Relaxed structures from a DFT study of an O vacancy near the interface of amorphous Al2O3 on β-Ga2O3(-201)

They can include metastable forms and reference structures, such as a clean host or a free molecule. Learned potentials proposed many of the starting structures, and made any amorphous part.

A periodic cell (Al48Ga60O161, charge +2), relaxed in HSE06:
269
Lattice="10.5862 0 0 0.3246 10.5813 0 0 0 25.3893" pbc="T T T"
Al 0.431 9.919 0.037
Ga 5.895 8.669 0.052
Ga 7.803 0.118 0.42
Ga 9.847 2.204 0.363
Ga 1.64 4.232 0.447
Ga 3.632 6.54 0.387
O 5.413 6.907 0.708
O 3.336 4.754 0.882
O 7.579 9.023 0.925
O 0.999 2.61 0.996
O 0.338 5.479 1.073
O 4.735 9.944 1.067
O 9.562 0.441 1.156
O 6.623 1.426 1.22
O 3.872 1.884 1.237
O 6.173 3.995 1.17
O 8.323 6.104 1.195
O 8.764 3.378 1.339
O 2.564 7.681 1.315
O 10.47 8.481 1.313
O 1.817 10.397 1.298
Ga 6.426 5.875 2.014
Ga 4.314 3.714 2.145
Ga 2.048 1.578 2.231
Ga 8.643 8.019 2.171
Ga 3.189 9.265 2.174
Ga 1.002 7.196 2.318
Ga 5.031 0.772 2.417
Ga 7.247 2.895 2.496
Ga 9.354 4.94 2.505
Ga 10.812 10.087 2.635
O 4.906 5.315 3.101
O 7.072 7.366 3.115
O 2.726 3.167 3.176
O 3.286 0.358 3.288
O 5.485 2.504 3.335
O 9.867 6.709 3.266
O 0.587 1.067 3.45
O 7.653 4.611 3.366
O 2.059 6 3.426
O 4.268 8.164 3.398
O 1.45 8.825 3.428
O 9.202 9.447 3.408
O 10.51 3.889 3.531
O 6.439 10.236 3.469
O 8.313 1.745 3.566
Ga 3.762 6.484 3.982
Ga 5.957 8.528 4.018
Ga 1.634 4.333 4.081
Ga 7.76 0.095 4.159
Ga 9.985 2.244 4.162
Ga 3.182 0.507 5.162
Ga 5.37 2.631 5.213
Ga 7.554 4.751 5.227
Ga 9.747 6.869 5.154
Ga 1.373 8.943 5.279
O 4.891 0.935 5.692
O 7.074 3.058 5.734
O 9.268 5.183 5.707
O 0.85 7.258 5.731
O 3.067 9.413 5.736
O 4.22 3.832 5.941
O 1.485 4.471 5.935
O 6.407 5.951 5.947
O 3.663 6.593 5.869
O 8.604 8.049 5.948
O 5.857 8.699 5.89
O 7.678 0.249 5.99
O 2.054 1.702 5.964
O 9.864 2.377 5.997
O 10.783 10.16 5.984
Ga 4.848 5.376 6.949
Ga 0.497 1.128 6.994
Ga 8.099 2.021 7.023
Ga 2.673 3.244 6.975
Ga 10.284 4.135 6.996
Ga 1.893 6.224 6.968
Ga 7.046 7.484 6.959
Ga 4.093 8.348 6.952
Ga 9.224 9.583 6.991
Ga 6.248 10.478 6.978
O 2.514 7.782 7.945
O 9.31 0.775 8.005
O 6.531 1.447 7.99
O 0.912 2.897 7.996
O 8.718 3.575 8
O 3.101 5.021 7.986
O 0.337 5.659 7.996
O 5.275 7.126 7.974
O 7.455 9.229 7.986
O 4.704 9.895 7.967
O 1.54 0.058 8.217
O 3.721 2.186 8.203
O 5.893 4.316 8.207
O 8.084 6.42 8.21
O 10.269 8.518 8.219
Ga 3.234 0.506 8.764
Ga 5.397 2.647 8.788
Ga 7.572 4.763 8.804
Ga 9.773 6.847 8.795
Ga 1.377 8.959 8.777
Ga 5.187 7.255 9.844
Ga 9.214 0.905 9.863
Ga 0.804 3.043 9.858
Ga 2.996 5.152 9.857
Ga 7.365 9.359 9.851
O 0.32 1.359 10.412
O 2.503 3.471 10.405
O 4.687 5.589 10.427
O 6.876 7.685 10.421
O 9.052 9.807 10.415
O 3.133 0.644 10.625
O 8.064 2.108 10.639
O 10.235 4.235 10.641
O 4.023 8.445 10.613
O 1.267 9.091 10.636
O 6.207 10.569 10.608
O 5.313 2.774 10.65
O 7.49 4.893 10.671
O 1.847 6.338 10.669
O 9.678 6.984 10.662
Ga 1.367 0.289 11.632
Ga 6.499 1.528 11.625
Ga 2.473 7.882 11.648
Ga 4.657 9.989 11.608
Ga 3.546 2.418 11.661
Ga 8.684 3.658 11.65
Ga 5.718 4.536 11.701
Ga 0.272 5.769 11.677
Ga 7.908 6.632 11.71
Ga 10.099 8.741 11.664
O 1.994 1.823 12.647
O 10.716 10.297 12.632
O 4.757 1.182 12.7
O 6.956 3.308 12.73
O 4.143 3.971 12.654
O 6.338 6.078 12.695
O 8.541 8.18 12.661
O 2.889 9.627 12.667
O 7.527 0.464 12.845
O 9.131 5.417 12.795
O 0.693 7.541 12.78
O 5.687 8.932 12.839
O 9.721 2.603 12.86
O 1.305 4.699 12.864
O 3.478 6.872 12.943
Ga 9.228 0.917 13.337
Ga 0.832 3.022 13.391
Ga 2.982 5.175 13.421
Ga 5.179 7.282 13.449
Ga 7.379 9.361 13.386
Al 2.812 9.758 14.428
Al 4.712 1.221 14.488
Al 6.926 3.393 14.513
Al 9.169 5.494 14.611
Al 0.574 7.651 14.578
O 6.33 1.781 15.013
O 4.471 10.179 14.955
O 8.565 3.875 15.148
O 0.215 5.989 15.144
O 1.318 0.267 15.167
O 9.092 1.006 15.183
O 0.771 2.974 15.242
O 5.723 4.561 15.173
O 2.923 5.095 15.235
O 2.168 8.26 15.151
O 7.287 9.503 15.238
O 3.568 2.335 15.293
O 8.07 6.691 15.349
O 5.381 7.389 15.299
O 10.019 8.764 15.403
Al 6.476 6.089 15.904
Al 1.924 1.765 15.956
Al 4.11 3.929 16.003
Al 7.344 0.652 16.062
Al 5.602 9.056 16.138
Al 10.498 10.377 16.151
Al 9.693 2.763 16.264
Al 1.385 5.137 16.418
Al 8.49 8.324 16.426
Al 2.356 8.32 16.928
O 5.698 0.129 17.077
O 0.115 1.393 17.118
O 7.997 2.178 17.189
O 3.963 9.047 17.24
O 8.768 10.202 17.204
O 2.653 4.109 17.334
O 10.515 4.207 17.271
O 6.784 8.098 17.336
O 6.957 5.289 17.4
O 1.567 6.778 17.392
O 2.653 1.041 17.483
O 1.035 9.438 17.505
O 5.137 3.558 17.565
O 9.318 7.288 17.79
Al 4.122 0.131 17.862
Al 6.984 3.465 18.053
Al 1.133 0.463 18.191
Al 8.204 6.002 18.402
Al 3.817 4.063 18.596
Al 7.815 0.7 18.702
Al 0.383 7.447 18.675
Al 10.236 4.235 19.021
O 8.466 4.3 18.99
Al 6.647 8.32 19.094
O 6.6 2.052 19.24
O 4.388 0.37 19.633
O 4.082 5.536 19.557
O 2.087 8.044 19.644
O 7.622 9.687 19.646
O 10.578 5.907 19.663
O 4.914 8.295 19.654
O 9.164 0.772 19.843
O 3.545 2.779 19.77
O 7.386 6.814 19.779
O 1.168 0.353 19.877
O 0.556 3.083 20.01
Al 3.562 7.178 19.991
O 10.363 8.42 20.246
Al 5.157 1.974 20.267
Al 4.417 9.647 20.742
Al 2.163 3.031 20.817
Al 1.333 9.395 20.757
Al 9.1 9.787 20.77
Al 10.537 1.452 20.9
O 5.371 3.658 21.31
Al 4.526 5.217 21.326
Al 10.119 6.6 21.259
Al 7.585 6.29 21.468
O 2.836 4.439 21.707
O 8.913 5.147 21.733
O 3.845 6.884 21.742
O 2.905 9.52 21.746
O 10.653 10.334 21.846
O 5.598 1.296 21.909
O 1.575 1.873 21.96
O 8.733 7.615 21.987
O 5.564 9.193 21.966
O 6.021 6.074 22.147
O 9.435 2.192 22.228
O 8.211 10.308 22.309
O 0.849 6.395 22.42
Al 6.531 10.429 22.72
Al 5.818 2.839 22.777
Al 5.295 7.612 22.808
Al 8.864 3.743 22.871
Al 1.966 5.086 23.045
Al 9.281 0.616 23.224
O 7.203 3.627 23.523
Al 3.038 9.481 23.558
Al 1.678 1.826 23.697
Al 8.59 8.246 23.686
O 6.855 7.967 23.868
O 1.82 3.6 24.039
Al 0.922 7.296 23.995
O 2.988 0.606 24.1
O 4.233 8.276 24.128
O 1.454 8.943 24.186
O 0.208 1.033 24.336
O 9.713 4.192 24.344
O 5.217 2.428 24.378
O 2.261 6.191 24.41
O 9.792 7.061 24.388
O 9.437 9.685 24.366
O 6.147 10.481 24.442
O 8.225 1.594 24.643
Al 4.454 0.945 25.144
Al 6.798 2.84 25.213
Al 9.493 5.604 25.339

A periodic cell (Al48Ga60O161, charge +1, net moment 1 μB), relaxed in HSE06:
269
Lattice="10.5862 0 0 0.3246 10.5813 0 0 0 25.3893" pbc="T T T"
Al 0.534 10.001 0.03
Ga 1.775 4.393 0.181
Ga 9.968 2.358 0.312
Ga 3.787 6.731 0.285
Ga 6.093 8.793 0.282
Ga 7.96 0.241 0.487
O 3.457 4.937 0.748
O 5.544 7.049 0.82
O 1.121 2.792 0.905
O 0.438 5.58 1.051
O 7.714 9.188 1.096
O 4.801 9.998 1.125
O 9.697 0.565 1.171
O 6.706 1.497 1.247
O 3.931 1.952 1.221
O 6.245 4.062 1.155
O 8.423 6.175 1.181
O 2.668 7.76 1.282
O 10.547 8.561 1.33
O 1.912 10.495 1.297
O 8.869 3.44 1.399
Ga 4.376 3.842 2.061
Ga 6.538 5.945 2.055
Ga 2.115 1.711 2.166
Ga 1.091 7.225 2.224
Ga 8.776 8.092 2.241
Ga 3.241 9.342 2.212
Ga 5.094 0.866 2.444
Ga 7.319 2.961 2.489
Ga 9.442 4.998 2.475
Ga 0.33 10.181 2.633
O 2.813 3.285 3.119
O 4.979 5.384 3.093
O 7.179 7.441 3.164
O 3.353 0.45 3.296
O 5.549 2.581 3.33
O 9.944 6.771 3.267
O 0.682 1.182 3.427
O 7.711 4.694 3.359
O 2.128 6.088 3.415
O 4.343 8.237 3.422
O 1.55 8.901 3.41
O 9.328 9.537 3.461
O 6.504 10.313 3.501
O 8.375 1.819 3.589
O 10.577 3.975 3.552
Ga 3.831 6.552 3.969
Ga 6.033 8.598 4.035
Ga 1.71 4.414 4.054
Ga 7.837 0.164 4.167
Ga 10.055 2.322 4.154
Ga 3.226 0.555 5.159
Ga 5.413 2.677 5.199
Ga 7.596 4.797 5.221
Ga 9.795 6.908 5.15
Ga 1.421 8.985 5.26
O 4.93 0.986 5.707
O 7.112 3.106 5.739
O 9.305 5.227 5.715
O 0.894 7.305 5.729
O 3.109 9.461 5.745
O 4.257 3.865 5.946
O 1.534 4.513 5.921
O 3.705 6.632 5.866
O 5.899 8.74 5.907
O 7.718 0.286 6.002
O 2.09 1.737 5.971
O 9.904 2.414 5.996
O 6.442 5.985 5.955
O 8.642 8.078 5.956
O 10.827 10.192 5.986
Ga 0.531 1.159 6.994
Ga 8.129 2.051 7.022
Ga 2.706 3.277 6.973
Ga 10.316 4.164 6.992
Ga 4.88 5.406 6.951
Ga 1.927 6.254 6.959
Ga 7.082 7.514 6.968
Ga 4.124 8.378 6.952
Ga 9.261 9.613 6.993
Ga 6.279 10.509 6.983
O 2.545 7.807 7.947
O 9.334 0.797 8.008
O 6.562 1.474 7.999
O 0.935 2.923 7.996
O 8.748 3.6 8.003
O 3.122 5.042 7.988
O 0.367 5.688 7.99
O 5.295 7.145 7.98
O 7.479 9.249 7.996
O 4.734 9.921 7.976
O 1.562 0.08 8.222
O 3.741 2.208 8.21
O 5.913 4.336 8.215
O 8.106 6.439 8.219
O 10.292 8.538 8.222
Ga 3.256 0.527 8.768
Ga 5.418 2.665 8.796
Ga 7.594 4.779 8.809
Ga 9.797 6.866 8.798
Ga 1.401 8.978 8.778
Ga 5.175 7.242 9.85
Ga 9.201 0.898 9.867
Ga 0.792 3.034 9.86
Ga 2.982 5.141 9.861
Ga 7.352 9.351 9.861
O 0.309 1.349 10.409
O 2.492 3.459 10.405
O 4.673 5.575 10.432
O 6.863 7.674 10.426
O 9.041 9.797 10.418
O 3.124 0.627 10.629
O 8.04 2.09 10.647
O 10.214 4.22 10.641
O 4.007 8.422 10.628
O 1.259 9.079 10.637
O 6.189 10.551 10.624
O 5.295 2.757 10.659
O 7.473 4.879 10.676
O 1.827 6.32 10.674
O 9.669 6.977 10.664
Ga 1.346 0.265 11.632
Ga 6.476 1.509 11.648
Ga 4.636 9.968 11.626
Ga 3.523 2.393 11.667
Ga 8.661 3.639 11.66
Ga 5.688 4.512 11.71
Ga 0.25 5.749 11.688
Ga 7.881 6.613 11.717
Ga 2.451 7.857 11.66
Ga 10.076 8.719 11.671
O 1.97 1.795 12.639
O 10.691 10.275 12.628
O 4.713 1.145 12.722
O 6.909 3.271 12.737
O 4.112 3.944 12.661
O 6.308 6.052 12.703
O 8.512 8.16 12.666
O 2.86 9.592 12.673
O 9.095 5.39 12.782
O 0.663 7.515 12.789
O 7.499 0.427 12.857
O 9.693 2.564 12.852
O 1.277 4.66 12.862
O 5.66 8.898 12.852
O 3.444 6.83 12.958
Ga 9.2 0.882 13.351
Ga 0.805 2.981 13.395
Ga 2.946 5.134 13.449
Ga 7.347 9.329 13.419
Ga 5.144 7.252 13.464
Al 2.756 9.689 14.438
Al 4.633 1.161 14.52
Al 6.847 3.333 14.528
Al 9.096 5.448 14.604
Al 0.518 7.602 14.598
O 6.257 1.715 15.014
O 4.406 10.109 14.973
O 8.496 3.825 15.095
O 10.731 5.934 15.119
O 1.258 0.194 15.159
O 9.048 0.943 15.195
O 0.704 2.867 15.226
O 5.629 4.484 15.203
O 2.123 8.195 15.163
O 2.84 5.002 15.258
O 7.972 6.631 15.329
O 5.304 7.333 15.316
O 7.223 9.446 15.269
O 3.484 2.255 15.356
O 9.943 8.711 15.407
Al 6.392 6.02 15.916
Al 1.818 1.666 16.009
Al 7.272 0.619 16.112
Al 4.02 3.849 16.066
Al 9.604 2.672 16.207
Al 5.524 9.003 16.177
Al 10.464 10.307 16.169
Al 1.31 5.107 16.432
Al 8.405 8.26 16.433
Al 2.292 8.256 16.959
O 5.602 0.078 17.092
O 0.067 1.317 17.126
O 7.924 2.175 17.103
O 10.424 4.124 17.178
O 8.666 10.148 17.247
O 1.449 6.733 17.347
O 3.906 8.981 17.304
O 2.6 4.127 17.42
O 6.877 5.202 17.398
O 6.679 8.035 17.369
O 0.99 9.394 17.462
O 2.562 0.985 17.557
O 5.05 3.451 17.629
O 9.231 7.159 17.712
Al 4.039 0.08 17.912
Al 6.917 3.358 18.058
Al 1.033 0.367 18.279
Al 8.155 5.893 18.373
Al 3.78 4.059 18.676
Al 0.244 7.388 18.666
Al 7.705 0.504 18.805
Al 10.144 4.048 18.901
O 8.39 4.195 18.982
Al 6.542 8.201 19.136
O 6.531 1.911 19.206
O 4.243 5.534 19.542
O 10.571 5.713 19.533
O 1.996 7.818 19.633
O 4.302 0.337 19.69
O 7.397 6.731 19.749
O 7.441 9.591 19.725
O 0.402 2.797 19.811
O 1.098 0.092 19.947
O 9.046 0.639 19.907
O 4.839 8.154 19.868
O 10.213 8.533 19.928
O 3.455 2.911 19.993
Al 3.441 7.021 20.125
Al 5.105 1.964 20.28
Al 1.863 3.03 20.781
Al 4.361 9.601 20.817
Al 10.478 1.222 20.877
Al 1.145 9.039 20.852
Al 8.991 9.587 20.858
O 5.674 3.706 21.12
Al 5.019 5.304 21.214
Al 0.219 5.82 21.273
Al 7.904 6.5 21.424
O 1.534 4.624 21.558
O 3.635 6.289 21.822
O 2.882 9.293 21.77
O 1.539 1.767 21.901
O 9.142 5.244 21.852
O 8.558 8.024 21.946
O 10.555 10.203 21.915
O 5.423 1.42 21.968
O 0.823 7.305 22.002
O 6.231 6.343 22.067
O 5.502 9.279 22.136
O 9.471 2.2 22.22
O 8.137 10.498 22.383
Al 6.151 0.028 22.774
Al 5.718 3.023 22.78
Al 8.914 3.727 22.914
Al 2.696 4.992 22.897
Al 5.629 7.731 23.033
Al 9.285 0.657 23.228
O 7.215 3.71 23.502
Al 1.793 1.78 23.621
Al 3.094 9.385 23.555
Al 0.936 7.373 23.738
Al 8.675 8.371 23.681
O 2.253 3.492 23.925
O 3.074 0.522 24.063
O 4.215 8.037 24.123
O 6.995 8.018 24.107
O 2.05 6.061 24.198
O 9.834 7.079 24.249
O 0.291 1.077 24.32
O 1.529 8.945 24.263
O 5.294 2.429 24.399
O 9.797 4.18 24.397
O 9.473 9.778 24.435
O 6.162 10.491 24.509
O 8.305 1.712 24.676
Al 4.483 0.971 25.15
Al 6.845 2.885 25.194
Al 9.604 5.691 25.313

A periodic cell (Al48Ga60O161, charge +1, net moment 1 μB), relaxed in HSE06:
269
Lattice="10.5862 0 0 0.3246 10.5813 0 0 0 25.3893" pbc="T T T"
Al 0.493 9.957 0.037
Ga 3.705 6.694 0.246
Ga 6.006 8.72 0.157
Ga 9.915 2.277 0.344
Ga 7.886 0.175 0.446
Ga 1.714 4.297 0.361
O 3.404 4.89 0.786
O 5.481 6.978 0.775
O 1.038 2.712 1.007
O 7.645 9.108 1.026
O 0.42 5.545 1.068
O 4.783 9.975 1.102
O 9.635 0.501 1.174
O 6.676 1.466 1.245
O 3.913 1.933 1.222
O 6.211 4.044 1.171
O 8.409 6.147 1.164
O 2.627 7.724 1.292
O 10.511 8.52 1.32
O 1.873 10.455 1.312
O 8.791 3.406 1.357
Ga 6.471 5.915 2.029
Ga 4.349 3.798 2.078
Ga 2.09 1.641 2.21
Ga 8.718 8.053 2.2
Ga 3.228 9.305 2.181
Ga 1.056 7.21 2.253
Ga 5.074 0.821 2.425
Ga 7.279 2.926 2.507
Ga 9.389 4.971 2.472
Ga 10.87 10.136 2.637
O 2.773 3.245 3.131
O 4.944 5.345 3.108
O 7.134 7.395 3.14
O 3.329 0.415 3.293
O 5.518 2.543 3.335
O 9.907 6.739 3.262
O 7.684 4.655 3.361
O 2.092 6.051 3.423
O 4.308 8.207 3.414
O 1.506 8.86 3.415
O 9.273 9.487 3.442
O 0.642 1.121 3.457
O 10.535 3.938 3.536
O 6.476 10.276 3.494
O 8.348 1.783 3.587
Ga 3.797 6.521 3.967
Ga 6.002 8.561 4.02
Ga 1.667 4.38 4.059
Ga 7.806 0.127 4.163
Ga 10.025 2.286 4.158
Ga 9.771 6.889 5.142
Ga 3.207 0.53 5.159
Ga 5.392 2.654 5.203
Ga 7.577 4.776 5.22
Ga 1.397 8.963 5.262
O 4.911 0.962 5.706
O 7.093 3.084 5.738
O 9.287 5.208 5.714
O 0.869 7.284 5.732
O 3.087 9.438 5.742
O 4.239 3.846 5.947
O 1.508 4.49 5.923
O 3.684 6.612 5.866
O 5.88 8.717 5.897
O 7.7 0.266 5.998
O 2.075 1.718 5.97
O 9.886 2.397 5.998
O 6.426 5.965 5.954
O 8.624 8.06 5.954
O 10.808 10.173 5.989
Ga 4.863 5.389 6.948
Ga 4.109 8.36 6.947
Ga 0.515 1.142 6.993
Ga 8.114 2.035 7.021
Ga 2.689 3.259 6.973
Ga 10.299 4.149 6.992
Ga 1.909 6.239 6.959
Ga 7.065 7.497 6.963
Ga 9.244 9.595 6.992
Ga 6.264 10.491 6.979
O 2.53 7.792 7.946
O 9.322 0.785 8.008
O 6.548 1.458 7.996
O 0.924 2.909 7.996
O 8.733 3.586 8.003
O 3.109 5.03 7.986
O 0.353 5.671 7.993
O 5.284 7.132 7.977
O 7.466 9.236 7.993
O 4.72 9.904 7.971
O 1.551 0.067 8.221
O 3.73 2.195 8.208
O 5.901 4.324 8.213
O 8.094 6.427 8.217
O 10.279 8.526 8.223
Ga 3.246 0.513 8.765
Ga 5.407 2.653 8.793
Ga 7.581 4.768 8.808
Ga 9.785 6.853 8.797
Ga 1.389 8.966 8.777
Ga 5.176 7.244 9.846
Ga 9.201 0.899 9.867
Ga 0.794 3.035 9.858
Ga 2.984 5.143 9.859
Ga 7.353 9.351 9.858
O 0.31 1.35 10.409
O 2.494 3.461 10.404
O 4.675 5.577 10.429
O 6.864 7.675 10.424
O 9.042 9.798 10.417
O 3.127 0.629 10.627
O 8.045 2.095 10.645
O 10.219 4.223 10.64
O 4.01 8.426 10.623
O 1.26 9.081 10.636
O 6.194 10.556 10.622
O 5.299 2.761 10.656
O 7.476 4.881 10.675
O 1.831 6.324 10.671
O 9.669 6.976 10.664
Ga 1.351 0.271 11.63
Ga 6.482 1.515 11.645
Ga 4.641 9.973 11.621
Ga 3.53 2.401 11.664
Ga 8.667 3.644 11.659
Ga 5.695 4.519 11.707
Ga 0.257 5.753 11.686
Ga 7.888 6.618 11.715
Ga 2.456 7.862 11.658
Ga 10.082 8.725 11.668
O 1.979 1.802 12.637
O 10.697 10.283 12.627
O 4.728 1.162 12.72
O 6.922 3.284 12.738
O 4.121 3.952 12.66
O 6.315 6.059 12.701
O 8.518 8.167 12.662
O 2.871 9.602 12.668
O 9.107 5.396 12.785
O 0.673 7.523 12.784
O 5.669 8.907 12.845
O 7.511 0.442 12.855
O 9.703 2.576 12.852
O 1.287 4.669 12.862
O 3.455 6.838 12.954
Ga 9.211 0.894 13.353
Ga 0.816 2.99 13.393
Ga 2.958 5.143 13.448
Ga 7.356 9.342 13.408
Ga 5.153 7.262 13.459
Al 2.779 9.716 14.433
Al 4.658 1.191 14.518
Al 6.868 3.357 14.526
Al 9.123 5.461 14.607
Al 0.542 7.623 14.592
O 6.283 1.742 15.022
O 4.433 10.139 14.96
O 8.515 3.84 15.114
O 10.757 5.955 15.121
O 1.28 0.218 15.154
O 9.067 0.976 15.198
O 0.726 2.888 15.225
O 5.653 4.508 15.205
O 2.146 8.219 15.151
O 2.861 5.026 15.258
O 8.003 6.649 15.326
O 5.33 7.355 15.31
O 7.246 9.473 15.256
O 3.512 2.286 15.359
O 9.971 8.736 15.396
Al 6.42 6.046 15.907
Al 1.845 1.688 16.002
Al 7.295 0.631 16.107
Al 4.042 3.882 16.077
Al 9.637 2.692 16.217
Al 5.553 9.028 16.164
Al 10.476 10.33 16.176
Al 1.339 5.14 16.436
Al 8.443 8.285 16.424
Al 2.323 8.289 16.944
O 5.637 0.102 17.089
O 0.092 1.343 17.128
O 7.949 2.172 17.155
O 10.456 4.148 17.185
O 8.713 10.169 17.228
O 1.488 6.769 17.345
O 6.734 8.064 17.345
O 3.934 9.015 17.267
O 2.627 4.171 17.427
O 6.898 5.235 17.397
O 2.589 1.008 17.545
O 1.02 9.42 17.46
O 5.071 3.508 17.645
O 9.281 7.186 17.708
Al 4.068 0.106 17.901
Al 6.939 3.403 18.07
Al 1.064 0.394 18.276
Al 8.174 5.946 18.358
Al 3.792 4.099 18.695
Al 0.298 7.427 18.664
Al 7.763 0.599 18.789
Al 10.181 4.105 18.912
O 8.425 4.258 18.987
Al 6.618 8.281 19.109
O 6.556 1.991 19.244
O 10.665 5.751 19.541
O 4.213 5.547 19.638
O 2.079 7.879 19.639
O 4.323 0.4 19.672
O 7.446 6.797 19.735
O 4.906 8.286 19.74
O 7.513 9.664 19.695
O 1.145 0.16 19.948
O 9.104 0.7 19.89
O 0.432 2.876 19.856
O 10.281 8.582 19.915
O 3.467 2.923 19.98
Al 3.57 7.144 20.106
Al 5.11 1.99 20.294
Al 1.909 3.07 20.799
Al 1.205 9.093 20.849
Al 9.043 9.621 20.839
Al 4.388 9.663 20.795
Al 10.512 1.268 20.887
O 5.572 3.71 21.231
Al 5.054 5.366 21.277
Al 0.313 5.85 21.278
Al 7.992 6.506 21.401
O 1.666 4.683 21.614
O 9.243 5.247 21.837
O 4.031 6.751 21.833
O 2.907 9.391 21.771
O 1.573 1.827 21.936
O 8.637 8.035 21.918
O 10.597 10.24 21.905
O 5.482 1.379 21.958
O 0.893 7.335 22.002
O 6.395 6.234 22.09
O 5.522 9.256 22.077
O 9.502 2.206 22.235
O 8.165 10.506 22.347
Al 5.846 2.933 22.787
Al 6.506 10.536 22.754
Al 8.976 3.746 22.913
Al 5.483 7.63 22.878
Al 2.664 4.854 23.097
Al 9.29 0.641 23.222
O 7.282 3.689 23.512
Al 3.103 9.414 23.563
Al 1.766 1.745 23.659
Al 0.956 7.392 23.736
Al 8.637 8.33 23.663
O 6.922 8.004 23.988
O 3.078 0.544 24.08
O 2.169 3.444 24.07
O 2.138 6.131 24.217
O 9.849 7.062 24.235
O 4.246 8.132 24.178
O 0.27 1.047 24.345
O 1.532 8.962 24.264
O 5.314 2.457 24.398
O 9.832 4.177 24.405
O 9.45 9.739 24.412
O 6.181 10.504 24.491
O 8.291 1.667 24.675
Al 4.503 0.983 25.144
Al 6.881 2.888 25.223
Al 9.608 5.682 25.305
